Relaxed structures from a DFT study of CH3O adsorbed on Ni-terminated δ-Ni2Si(100) (axes b < a < c)

They can include metastable forms and reference structures, such as a clean host or a free molecule. Learned potentials proposed many of the starting structures, and made any amorphous part.

A slab (CH3Ni48OSi24), relaxed in rev-vdW-DF2 with the first 32 atoms held:
77
Lattice="10.2355 0 0 -0.551 10.2207 0 0 0 22.5" pbc="T T F"
Ni 0.311 1.679 6
Ni 7.85 4.234 6
Ni 5.154 6.789 6
Ni 2.457 9.344 6
Ni 4.737 0.949 6.646
Ni 2.041 3.504 6.646
Ni 9.58 6.059 6.646
Ni 6.883 8.614 6.646
Si 9.008 0.055 6.872
Si 6.311 2.61 6.872
Si 3.615 5.165 6.872
Si 0.918 7.72 6.872
Si 2.542 1.332 7.232
Si -0.155 3.887 7.232
Si 7.384 6.443 7.232
Si 4.687 8.998 7.232
Ni 8.507 2.226 7.459
Ni 5.81 4.782 7.459
Ni 3.114 7.337 7.459
Ni 0.417 9.892 7.459
Ni 6.777 0.401 8.104
Ni 4.081 2.956 8.104
Ni 1.384 5.511 8.104
Ni 8.923 8.067 8.104
Ni 0.762 2.154 8.508
Ni 8.3 4.709 8.508
Ni 5.604 7.264 8.508
Ni 2.907 9.819 8.508
Ni 9.268 0.329 9.154
Ni 6.571 2.884 9.154
Ni 3.874 5.439 9.154
Ni 1.178 7.994 9.154
Si 4.995 1.22 9.319
Si 2.298 3.779 9.348
Si 9.841 6.33 9.346
Si 7.141 8.887 9.324
Si 8.732 2.463 9.79
Si 6.028 5.029 9.792
Si 3.336 7.57 9.78
Si 0.651 10.123 9.792
Ni 2.773 1.578 9.912
Ni 0.071 4.124 9.925
Ni 7.618 6.688 9.91
Ni 4.925 9.247 9.924
Ni 4.495 3.389 10.536
Ni 1.778 5.927 10.52
Ni 9.335 8.505 10.535
Ni 7.197 0.845 10.556
Ni 0.347 1.699 11.048
Ni 7.87 4.27 11.047
Ni 5.196 6.867 11.075
Ni 2.525 9.388 11.071
Ni 4.758 0.913 11.545
Ni 6.848 8.638 11.548
Ni 2.013 3.459 11.577
Ni 9.54 6.028 11.573
Si 2.556 1.294 12.237
Ni 8.48 2.197 12.222
Si 6.253 2.564 12.225
Si -0.183 3.857 12.249
Ni 5.765 4.77 12.213
Si 7.351 6.453 12.23
Ni 3.04 7.256 12.166
Ni 0.406 9.846 12.214
Si 8.413 10.213 12.247
Si 3.526 5.064 12.303
Si 0.825 7.627 12.297
Si 4.602 8.928 12.282
Ni 4.059 2.896 12.891
Ni 1.325 5.449 12.898
Ni 8.867 8.037 12.89
Ni 6.787 0.414 12.971
O 4.974 9.358 13.929
H 6.184 7.822 14.698
C 5.312 8.432 14.983
H 4.448 7.779 15.175
H 5.545 9.023 15.877

A slab (CH3Ni48OSi24), relaxed in rev-vdW-DF2 with the first 32 atoms held:
77
Lattice="10.2355 0 0 -0.551 10.2207 0 0 0 22.5" pbc="T T F"
Ni 0.311 1.679 6
Ni 7.85 4.234 6
Ni 5.154 6.789 6
Ni 2.457 9.344 6
Ni 4.737 0.949 6.646
Ni 2.041 3.504 6.646
Ni 9.58 6.059 6.646
Ni 6.883 8.614 6.646
Si 9.008 0.055 6.872
Si 6.311 2.61 6.872
Si 3.615 5.165 6.872
Si 0.918 7.72 6.872
Si 2.542 1.332 7.232
Si -0.155 3.887 7.232
Si 7.384 6.443 7.232
Si 4.687 8.998 7.232
Ni 8.507 2.226 7.459
Ni 5.81 4.782 7.459
Ni 3.114 7.337 7.459
Ni 0.417 9.892 7.459
Ni 6.777 0.401 8.104
Ni 4.081 2.956 8.104
Ni 1.384 5.511 8.104
Ni 8.923 8.067 8.104
Ni 0.762 2.154 8.508
Ni 8.3 4.709 8.508
Ni 5.604 7.264 8.508
Ni 2.907 9.819 8.508
Ni 9.268 0.329 9.154
Ni 6.571 2.884 9.154
Ni 3.874 5.439 9.154
Ni 1.178 7.994 9.154
Si 4.992 1.226 9.362
Si 2.304 3.772 9.357
Si 9.839 6.336 9.354
Si 7.145 8.889 9.354
Si 8.742 2.456 9.792
Si 6.043 5.027 9.786
Si 3.332 7.58 9.79
Si 0.637 10.125 9.795
Ni 0.081 4.134 9.923
Ni 7.62 6.691 9.929
Ni 4.921 9.246 9.923
Ni 2.773 1.575 9.955
Ni 7.178 0.843 10.536
Ni 4.502 3.398 10.52
Ni 1.803 5.937 10.537
Ni 9.351 8.521 10.563
Ni 0.402 1.726 11.02
Ni 7.889 4.243 11.045
Ni 5.16 6.825 11.046
Ni 2.495 9.42 11.011
Ni 4.709 0.939 11.61
Ni 2.038 3.49 11.605
Ni 9.54 6 11.58
Ni 6.826 8.57 11.58
Ni 8.519 2.158 12.195
Ni 5.79 4.757 12.191
Ni 3.046 7.344 12.2
Si 6.294 2.543 12.292
Si -0.151 3.842 12.26
Si 3.554 5.147 12.304
Si 7.352 6.407 12.257
Si 0.805 7.617 12.258
Si 4.642 8.994 12.257
Ni 0.339 9.818 12.251
Si 8.354 10.155 12.263
Si 2.578 1.39 12.353
Ni 6.736 0.353 12.907
Ni 4.121 2.997 12.882
Ni 1.338 5.474 12.909
Ni 8.841 7.979 12.919
O 1.836 0.664 13.728
H 2.639 9.475 14.497
C 2.514 0.054 14.843
H 3.09 0.822 15.379
H 1.192 9.85 15.499
